Relaxed point defects in BiAlO3 (R3c)

Each is one defect in a periodic cell, named by the atoms that it adds and removes. Nearby atoms may have rearranged, and its site needn't be the most stable one. Unless it was free, the lattice is the bulk crystal's, which may come from another functional.

N in place of one O atom (Al16Bi16NO47, charge -1), relaxed in r2SCAN:
80
Lattice="-5.3726 -9.3057 0 -10.7452 0 0 -5.3726 -3.1019 -8.9051" pbc="T T T"
Al -18.811 -10.85 -8.182
Al -13.442 -10.871 -8.178
Al -16.107 -6.223 -8.188
Al -10.742 -6.208 -8.181
O -14.953 -11.458 -7.221
O -9.572 -11.47 -7.244
O -18.575 -9.261 -7.206
O -13.186 -9.285 -7.183
O -14.841 -7.232 -7.227
O -9.431 -7.132 -7.216
O -12.259 -6.794 -7.235
O -6.853 -6.814 -7.215
O -15.854 -4.623 -7.237
O -10.532 -4.598 -7.231
O -6.814 -2.602 -7.24
O -12.175 -2.548 -7.216
Bi -13.42 -4.643 -6.752
Bi -10.778 -9.401 -6.678
Bi -16.115 -9.31 -6.71
Bi -8.081 -4.694 -6.748
Al -8.063 -7.754 -5.948
Al -13.435 -7.742 -5.944
Al -10.743 -3.094 -5.94
Al -5.378 -3.127 -5.947
O -16.382 -10.804 -4.988
N -11.03 -10.801 -4.965
O -14.705 -8.735 -4.975
O -9.307 -8.72 -4.958
O -17.301 -8.348 -4.983
O -11.941 -8.266 -4.953
O -8.278 -6.164 -4.976
O -13.677 -6.135 -5.011
O -6.632 -4.166 -5.012
O -12.002 -4.115 -4.993
O -14.597 -3.711 -5.007
O -9.239 -3.732 -5.011
Bi -13.291 -10.881 -4.569
Bi -8.137 -10.841 -4.513
Bi -16.12 -6.234 -4.516
Bi -10.745 -6.217 -4.522
Al -16.113 -9.335 -3.711
Al -10.763 -9.297 -3.706
Al -13.431 -4.652 -3.735
Al -8.055 -4.665 -3.734
O -6.912 -9.892 -2.771
O -12.165 -5.663 -2.776
O -6.789 -5.661 -2.756
O -4.192 -5.262 -2.778
O -9.555 -5.244 -2.757
O -13.215 -3.053 -2.771
O -7.784 -3.051 -2.795
O -12.302 -9.85 -2.742
O -15.892 -7.721 -2.748
O -10.5 -7.7 -2.743
O -9.538 -1.019 -2.69
O -4.12 -0.985 -2.719
Bi -8.06 -7.753 -2.29
Bi -13.437 -7.746 -2.295
Bi -10.729 -3.075 -2.309
Bi -5.357 -3.088 -2.302
Al -10.745 -6.192 -1.495
Al -5.373 -6.198 -1.493
Al -8.076 -1.539 -1.518
Al -2.687 -1.542 -1.499
O -11.917 -2.14 -0.551
O -6.551 -2.134 -0.564
O -13.679 -9.248 -0.531
O -8.304 -9.243 -0.542
O -12.014 -7.203 -0.538
O -6.637 -7.201 -0.525
O -14.613 -6.787 -0.539
O -9.243 -6.788 -0.522
O -10.987 -4.596 -0.546
O -5.59 -4.584 -0.55
O -9.298 -2.595 -0.547
O -3.943 -2.544 -0.537
Bi -16.113 -9.32 -0.079
Bi -10.759 -9.308 -0.063
Bi -8.048 -4.665 -0.058
Bi -2.704 -4.653 -0.045

N in place of one O atom (Al16Bi16NO47, charge +1), loosely relaxed in r2SCAN:
80
Lattice="-5.3726 -9.3057 0 -10.7452 0 0 -5.3726 -3.1019 -8.9051" pbc="T T T"
Al -18.832 -10.866 -8.161
Al -13.44 -10.871 -8.19
Al -16.106 -6.226 -8.164
Al -10.745 -6.194 -8.147
O -6.827 -2.637 -7.26
O -9.604 -11.453 -7.192
O -14.973 -11.406 -7.238
O -18.546 -9.267 -7.195
O -13.138 -9.277 -7.223
O -14.851 -7.254 -7.182
O -9.464 -7.19 -7.196
O -12.261 -6.786 -7.211
O -6.883 -6.793 -7.193
O -15.855 -4.635 -7.213
O -10.488 -4.592 -7.155
O -12.188 -2.566 -7.212
Bi -10.783 -9.351 -6.751
Bi -16.158 -9.317 -6.796
Bi -8.051 -4.723 -6.794
Bi -13.425 -4.644 -6.724
Al -13.406 -7.757 -5.956
Al -5.415 -3.175 -5.973
Al -10.75 -3.061 -5.956
Al -8.079 -7.767 -5.932
O -16.421 -10.773 -5.013
N -11.236 -10.829 -4.985
O -14.567 -8.943 -4.992
O -9.328 -8.828 -4.976
O -17.265 -8.322 -4.984
O -11.904 -8.261 -4.963
O -13.668 -6.157 -4.977
O -8.36 -6.135 -4.979
O -6.637 -4.221 -5.011
O -12.003 -4.07 -4.958
O -14.645 -3.701 -4.97
O -9.15 -3.47 -4.973
Bi -16.12 -6.199 -4.516
Bi -10.794 -6.218 -4.53
Bi -13.417 -1.583 -4.511
Bi -8.004 -1.554 -4.406
Al -16.138 -9.334 -3.735
Al -10.771 -9.266 -3.694
Al -13.447 -4.656 -3.704
Al -8.035 -4.667 -3.719
O -6.888 -9.924 -2.765
O -15.838 -7.76 -2.768
O -10.487 -7.679 -2.753
O -6.792 -5.69 -2.753
O -9.569 -5.188 -2.773
O -7.742 -3.048 -2.766
O -9.467 -1.082 -2.815
O -4.149 -1.016 -2.763
O -12.302 -9.83 -2.707
O -12.163 -5.639 -2.743
O -4.196 -5.275 -2.747
O -13.235 -3.065 -2.731
Bi -8.056 -7.757 -2.293
Bi -13.445 -7.719 -2.269
Bi -10.769 -3.157 -2.27
Bi -5.327 -3.101 -2.273
Al -10.739 -6.2 -1.489
Al -5.37 -6.212 -1.486
Al -2.696 -1.553 -1.484
Al -8.048 -1.55 -1.437
O -8.322 -9.245 -0.559
O -13.712 -9.251 -0.523
O -11.991 -7.222 -0.515
O -6.62 -7.237 -0.541
O -14.61 -6.783 -0.511
O -9.216 -6.771 -0.548
O -10.988 -4.607 -0.515
O -5.608 -4.604 -0.52
O -9.318 -2.576 -0.539
O -3.952 -2.546 -0.5
O -11.942 -2.142 -0.508
O -6.545 -2.132 -0.508
Bi -10.762 -9.3 -0.064
Bi -8.037 -4.667 -0.065
Bi -10.777 -0.033 -0.08
Bi -2.714 -4.657 -0.043

N in place of one O atom (Al16Bi16NO47, charge +3), loosely relaxed in r2SCAN:
80
Lattice="-5.3726 -9.3057 0 -10.7452 0 0 -5.3726 -3.1019 -8.9051" pbc="T T T"
Al -18.791 -10.779 -8.209
Al -13.438 -10.788 -8.211
Al -10.746 -6.12 -8.21
Al -16.109 -6.239 -8.131
O -9.758 -11.456 -7.362
O -12.102 -11.792 -7.238
O -14.945 -11.385 -7.214
O -18.641 -9.232 -7.198
O -13.134 -9.231 -7.241
O -14.812 -7.237 -7.207
O -9.397 -6.98 -7.179
O -12.18 -6.802 -7.158
O -15.878 -4.691 -7.189
O -10.528 -4.547 -7.196
O -12.234 -2.534 -7.192
O -17.579 -6.861 -7.144
Bi -10.817 -8.928 -6.874
Bi -16.131 -9.291 -6.739
Bi -8.188 -4.84 -6.731
Bi -13.292 -4.695 -6.747
N -10.981 -11.241 -6.504
Al -13.455 -7.77 -5.917
Al -8.062 -7.803 -5.898
Al -10.731 -3.073 -5.932
Al -5.317 -3.637 -5.812
O -16.327 -10.817 -4.958
O -14.715 -8.786 -4.993
O -9.409 -8.804 -4.995
O -11.94 -8.487 -4.989
O -13.649 -6.174 -4.952
O -11.982 -4.116 -4.965
O -14.549 -3.683 -4.95
O -9.249 -3.715 -4.971
O -17.345 -8.414 -4.912
O -8.29 -6.182 -4.929
O -6.655 -4.128 -4.85
Bi -18.753 -10.838 -4.486
Bi -10.756 -6.096 -4.459
Bi -8.146 -1.573 -4.47
Bi -16.113 -6.346 -4.439
Al -16.119 -9.345 -3.713
Al -8.047 -4.659 -3.669
Al -13.462 -4.646 -3.685
Al -10.723 -9.126 -3.625
O -12.164 -9.996 -2.825
O -4.232 -5.253 -2.763
O -9.447 -1.015 -2.776
O -4.135 -0.993 -2.838
O -6.846 -9.931 -2.695
O -15.836 -7.759 -2.73
O -10.528 -7.635 -2.687
O -6.81 -5.716 -2.696
O -12.186 -5.61 -2.705
O -9.592 -5.217 -2.745
O -7.851 -3.076 -2.697
O -13.209 -3.04 -2.743
Bi -13.433 -7.68 -2.282
Bi -7.996 -7.727 -2.269
Bi -10.775 -3.127 -2.261
Bi -5.4 -3.052 -2.264
Al -10.734 -6.189 -1.454
Al -8.056 -1.552 -1.48
Al -2.704 -1.543 -1.475
Al -5.353 -6.166 -1.45
O -14.547 -6.731 -0.568
O -13.73 -9.215 -0.545
O -8.285 -9.236 -0.491
O -6.569 -7.256 -0.533
O -11.981 -7.19 -0.482
O -9.186 -6.735 -0.533
O -10.964 -4.599 -0.501
O -5.596 -4.57 -0.492
O -9.373 -2.497 -0.515
O -3.997 -2.482 -0.543
O -11.987 -2.193 -0.475
O -6.597 -2.121 -0.482
Bi -10.738 -0.14 -0.254
Bi -10.725 -9.25 -0.055
Bi -8.09 -4.611 -0.079
Bi -13.381 -4.6 -0.049

N in place of one O atom (Al16Bi16NO47, atomic moments summing to 0.7 μB), relaxed in r2SCAN:
80
Lattice="-5.3726 -9.3057 0 -10.7452 0 0 -5.3726 -3.1019 -8.9051" pbc="T T T"
Al -18.813 -10.861 -8.183
Al -13.437 -10.87 -8.18
Al -16.112 -6.221 -8.183
Al -10.744 -6.208 -8.176
O -9.579 -11.466 -7.241
O -14.953 -11.443 -7.225
O -18.563 -9.266 -7.215
O -13.172 -9.276 -7.209
O -14.848 -7.235 -7.219
O -9.453 -7.176 -7.218
O -12.259 -6.796 -7.227
O -6.869 -6.809 -7.211
O -15.859 -4.628 -7.232
O -10.509 -4.606 -7.206
O -12.173 -2.561 -7.222
O -6.806 -2.6 -7.236
Bi -16.122 -9.3 -6.753
Bi -8.072 -4.699 -6.756
Bi -10.76 -9.367 -6.728
Bi -13.413 -4.649 -6.748
Al -13.429 -7.754 -5.953
Al -8.07 -7.766 -5.951
Al -5.383 -3.169 -5.977
Al -10.74 -3.096 -5.956
O -16.374 -10.801 -4.999
N -11.032 -10.824 -4.984
O -14.681 -8.791 -4.991
O -9.321 -8.776 -4.982
O -17.3 -8.351 -4.988
O -11.932 -8.293 -4.967
O -8.32 -6.162 -4.984
O -13.671 -6.145 -5.003
O -6.63 -4.19 -5.01
O -12.003 -4.099 -4.987
O -14.612 -3.702 -5.001
O -9.216 -3.655 -4.991
Bi -18.787 -10.865 -4.516
Bi -16.123 -6.22 -4.519
Bi -10.77 -6.222 -4.528
Bi -8.053 -1.567 -4.484
Al -16.12 -9.316 -3.729
Al -10.769 -9.283 -3.703
Al -13.441 -4.657 -3.731
Al -8.055 -4.67 -3.73
O -6.885 -9.916 -2.773
O -15.872 -7.734 -2.754
O -10.495 -7.695 -2.758
O -12.168 -5.657 -2.767
O -6.797 -5.681 -2.761
O -4.201 -5.26 -2.775
O -9.568 -5.234 -2.767
O -13.207 -3.061 -2.765
O -7.786 -3.061 -2.774
O -9.482 -1.043 -2.782
O -4.121 -1.002 -2.763
O -12.284 -9.857 -2.728
Bi -8.054 -7.754 -2.29
Bi -13.436 -7.745 -2.288
Bi -10.747 -3.13 -2.286
Bi -5.358 -3.088 -2.303
Al -10.743 -6.206 -1.497
Al -5.371 -6.204 -1.497
Al -2.689 -1.554 -1.499
Al -8.056 -1.548 -1.486
O -13.696 -9.251 -0.54
O -8.301 -9.251 -0.55
O -12.003 -7.221 -0.538
O -6.628 -7.216 -0.532
O -14.609 -6.783 -0.535
O -9.231 -6.793 -0.538
O -10.984 -4.608 -0.539
O -5.602 -4.594 -0.547
O -9.313 -2.578 -0.55
O -3.949 -2.55 -0.536
O -11.929 -2.151 -0.538
O -6.55 -2.137 -0.537
Bi -16.13 -9.32 -0.084
Bi -10.753 -9.314 -0.067
Bi -13.45 -4.656 -0.054
Bi -8.046 -4.668 -0.064

N in place of one O atom (Al16Bi16NO47, charge +2, atomic moments summing to 0.8 μB), loosely relaxed in r2SCAN:
80
Lattice="-5.3726 -9.3057 0 -10.7452 0 0 -5.3726 -3.1019 -8.9051" pbc="T T T"
Al -13.512 -10.769 -8.229
Al -16.105 -6.213 -8.166
Al -10.715 -6.179 -8.193
Al -18.793 -10.846 -8.134
O -15.881 -4.627 -7.251
O -20.302 -11.521 -7.232
O -14.99 -11.372 -7.247
O -18.579 -9.249 -7.195
O -13.198 -9.204 -7.236
O -14.812 -7.174 -7.211
O -9.41 -7.095 -7.187
O -17.573 -6.846 -7.164
O -12.198 -6.788 -7.192
O -10.529 -4.581 -7.209
O -12.167 -2.551 -7.189
O -12.343 -11.778 -7.112
Bi -10.817 -9.163 -6.867
Bi -16.132 -9.248 -6.724
Bi -8.091 -4.823 -6.739
Bi -13.247 -4.69 -6.742
N -11.661 -11.174 -6.056
Al -10.706 -3.06 -5.959
Al -8.093 -7.819 -5.911
Al -13.424 -7.74 -5.93
Al -5.223 -3.429 -5.937
O -16.279 -10.791 -4.961
O -9.414 -8.894 -5.018
O -14.713 -8.708 -4.963
O -11.912 -8.424 -5.003
O -13.6 -6.135 -4.971
O -6.567 -4.284 -4.982
O -11.955 -4.083 -4.96
O -9.188 -3.7 -5.026
O -17.359 -8.399 -4.919
O -8.33 -6.209 -4.942
O -14.568 -3.685 -4.909
Bi -18.76 -10.858 -4.496
Bi -13.585 -10.819 -4.492
Bi -16.099 -6.285 -4.467
Bi -10.738 -6.108 -4.492
Al -16.148 -9.307 -3.685
Al -13.437 -4.651 -3.684
Al -8.028 -4.654 -3.71
Al -10.742 -9.131 -3.638
O -4.178 -1.036 -2.859
O -12.209 -9.942 -2.844
O -9.579 -5.195 -2.775
O -7.811 -3.053 -2.78
O -6.892 -9.931 -2.723
O -15.903 -7.75 -2.684
O -10.483 -7.636 -2.719
O -6.796 -5.687 -2.715
O -12.164 -5.627 -2.716
O -4.185 -5.303 -2.745
O -13.204 -3.055 -2.727
O -9.488 -0.984 -2.725
Bi -13.436 -7.669 -2.27
Bi -7.979 -7.725 -2.267
Bi -10.77 -3.1 -2.266
Bi -5.351 -3.089 -2.265
Al -10.733 -6.177 -1.478
Al -5.367 -6.202 -1.45
Al -8.027 -1.566 -1.522
Al -2.668 -1.543 -1.454
O -13.664 -9.258 -0.556
O -9.207 -6.724 -0.556
O -8.329 -9.23 -0.515
O -11.993 -7.197 -0.507
O -6.612 -7.226 -0.475
O -14.592 -6.808 -0.515
O -10.963 -4.589 -0.515
O -5.57 -4.601 -0.498
O -9.328 -2.512 -0.541
O -3.958 -2.52 -0.537
O -11.939 -2.167 -0.498
O -6.563 -2.156 -0.533
Bi -10.736 -9.282 -0.064
Bi -8.069 -4.594 -0.078
Bi -10.563 -0.048 -0.134
Bi -13.392 -4.647 -0.039
